Relaxed surfaces of GaCuMn2 (Fm-3m)

Miller indices refer to the conventional cell with roughly a = 6.0 Å. A slab's termination, or an adsorbate's site, needn't be the most stable one. Unless it was free, the lattice is the bulk crystal's, which may come from another functional.

A (110) slab (5 Cu, 5 Ga and 10 Mn atoms), relaxed in r2SCAN:
20
Lattice="4.2628 0 0 0 6.0285 0 0 0 22.8057" pbc="T T F"
Ga 0 0 6.898
Mn 2.131 1.474 7.125
Mn 2.131 4.555 7.125
Cu 0 3.014 7.238
Mn 0 1.47 9.248
Mn 0 4.559 9.247
Cu 2.131 0 9.296
Ga 2.131 3.014 9.264
Ga 0 0 11.403
Mn 2.131 1.513 11.403
Cu 0 3.015 11.403
Mn 2.131 4.515 11.403
Cu 2.131 0 13.509
Ga 2.131 3.014 13.542
Mn 0 1.47 13.558
Mn 0 4.559 13.558
Cu 0 3.014 15.568
Mn 2.131 1.474 15.681
Mn 2.131 4.555 15.681
Ga 0 0 15.907

A (111) slab (6 Cu, 6 Ga and 12 Mn atoms, net moment 0.1 μB), relaxed in r2SCAN:
24
Lattice="4.2628 0 0 0 7.3834 0 0 0 24.7218" pbc="T T F"
Cu 0 2.306 7.442
Mn 0 4.818 7.947
Mn 2.131 1.157 8.37
Ga 0 7.258 8.437
Ga 2.131 3.632 8.769
Mn 2.131 6.129 9.617
Mn 0 2.239 9.818
Cu 0 4.718 10.474
Cu 2.131 1.167 11.013
Mn 0 7.157 11.137
Mn 2.131 3.704 11.538
Ga 0 2.236 12.304
Ga 2.131 6.278 12.453
Mn 0 4.819 13.059
Mn 2.131 1.403 13.657
Cu 0 7.316 13.744
Cu 2.131 3.986 14.247
Mn 0 2.434 14.839
Mn 2.131 6.455 15.16
Ga 0 4.937 15.746
Mn 0 0.064 16.355
Ga 2.131 1.466 16.477
Mn 2.131 4.012 16.814
Cu 0 2.597 17.237

A (100) slab (4 Cu, 4 Ga and 8 Mn atoms), relaxed in r2SCAN with the first 8 atoms held:
16
Lattice="4.2628 0 0 0 4.2628 0 0 0 24.83" pbc="T T F"
Cu 0 0 10.154
Ga 2.131 2.131 10.154
Mn 2.131 0 11.661
Mn 0 2.131 11.661
Ga 0 0 13.169
Cu 2.131 2.131 13.169
Mn 2.131 0 14.676
Mn 0 2.131 14.676
Ga 0 0 7.14
Cu 2.131 2.131 7.221
Mn 2.131 0 8.652
Mn 0 2.131 8.652
Ga 2.131 2.131 16.195
Cu 0 0 16.254
Mn 2.131 0 17.748
Mn 0 2.131 17.748

A (331) slab (16 Cu, 16 Ga and 32 Mn atoms), relaxed in r2SCAN with the first 22 atoms held:
64
Lattice="8.5257 0 0 2.1314 9.2906 0 0 0 25.3443" pbc="T T F"
Mn 2.131 5.379 10.943
Mn 6.394 5.379 10.943
Cu 4.263 3.912 11.289
Cu 8.526 3.912 11.289
Mn 2.131 2.445 11.635
Mn 6.394 2.445 11.635
Ga 4.263 0.978 11.981
Ga 8.526 0.978 11.981
Mn 4.263 8.802 12.326
Mn 8.526 8.802 12.326
Cu 2.131 7.335 12.672
Cu 6.394 7.335 12.672
Mn 4.263 5.868 13.018
Mn 8.526 5.868 13.018
Ga 2.131 4.401 13.364
Ga 6.394 4.401 13.364
Mn 4.263 2.934 13.709
Mn 8.526 2.934 13.709
Cu 2.131 1.467 14.055
Cu 6.394 1.467 14.055
Mn 0 0 14.401
Mn 4.263 0 14.401
Cu 3.965 2.651 7.436
Mn 1.722 1.272 7.502
Ga 3.989 0.005 7.558
Mn 6.248 1.299 7.644
Ga 10.379 8.986 7.671
Mn 8.174 7.79 8.125
Mn 4.114 7.828 8.23
Cu 6.181 6.278 8.601
Cu 1.885 6.534 8.596
Mn 3.997 4.97 8.823
Ga 6.207 3.623 8.866
Mn 8.427 4.91 8.882
Ga 2.03 3.381 9.049
Mn 8.343 2.014 9.43
Mn 4.333 1.924 9.662
Cu 2.107 0.581 9.931
Cu 6.441 0.362 9.988
Mn 6.338 8.359 10.163
Mn 2.207 8.346 10.297
Ga 4.282 6.82 10.636
Ga 8.532 6.899 10.588
Ga 4.244 7.849 14.708
Ga 8.52 7.77 14.757
Mn 6.319 6.324 15.047
Mn 2.188 6.311 15.182
Cu 4.288 4.798 15.413
Cu 8.479 5.017 15.356
Mn 2.062 3.454 15.682
Mn 6.578 3.365 15.915
Ga 4.365 1.997 16.295
Mn 2.398 0.409 16.521
Mn 6.493 0.469 16.463
Ga 8.714 1.756 16.478
Cu 6.641 8.136 16.748
Cu 2.345 8.391 16.743
Mn 4.412 6.841 17.114
Mn 8.878 6.879 17.219
Mn 8.673 4.079 17.701
Ga 6.673 5.683 17.673
Mn 4.673 4.107 17.842
Ga 2.406 5.373 17.786
Cu 2.43 2.728 17.909

A (211) slab (9 Cu, 9 Ga and 18 Mn atoms, net moment 0.1 μB), relaxed in r2SCAN:
36
Lattice="4.2628 0 0 0 10.4418 0 0 0 24.1246" pbc="T T F"
Mn 2.131 0.709 7.336
Ga 2.131 3.283 7.253
Mn 2.131 5.894 7.281
Cu 2.131 8.494 7.454
Ga 0 9.777 7.869
Cu 0 4.549 8.086
Mn 0 1.991 8.182
Mn 0 7.197 8.155
Mn 2.131 4.506 9.624
Mn 2.131 9.77 9.61
Cu 2.131 1.928 9.65
Ga 2.131 7.117 9.682
Cu 0 8.572 10.62
Ga 0 3.363 10.68
Mn 0 0.757 10.755
Mn 0 5.98 10.828
Mn 2.131 2.581 12.047
Cu 2.131 5.191 12.056
Mn 2.131 7.805 12.075
Ga 2.131 10.412 12.055
Mn 0 4.486 13.321
Mn 0 9.708 13.389
Cu 0 1.892 13.519
Ga 0 7.102 13.467
Ga 2.131 3.329 14.43
Mn 2.131 0.681 14.491
Mn 2.131 5.937 14.481
Cu 2.131 8.521 14.461
Mn 0 8.458 15.944
Mn 0 3.254 15.969
Cu 0 5.9 16.026
Ga 0 0.67 16.234
Cu 2.131 1.952 16.655
Mn 2.131 4.554 16.833
Mn 2.131 9.74 16.771
Ga 2.131 7.162 16.856
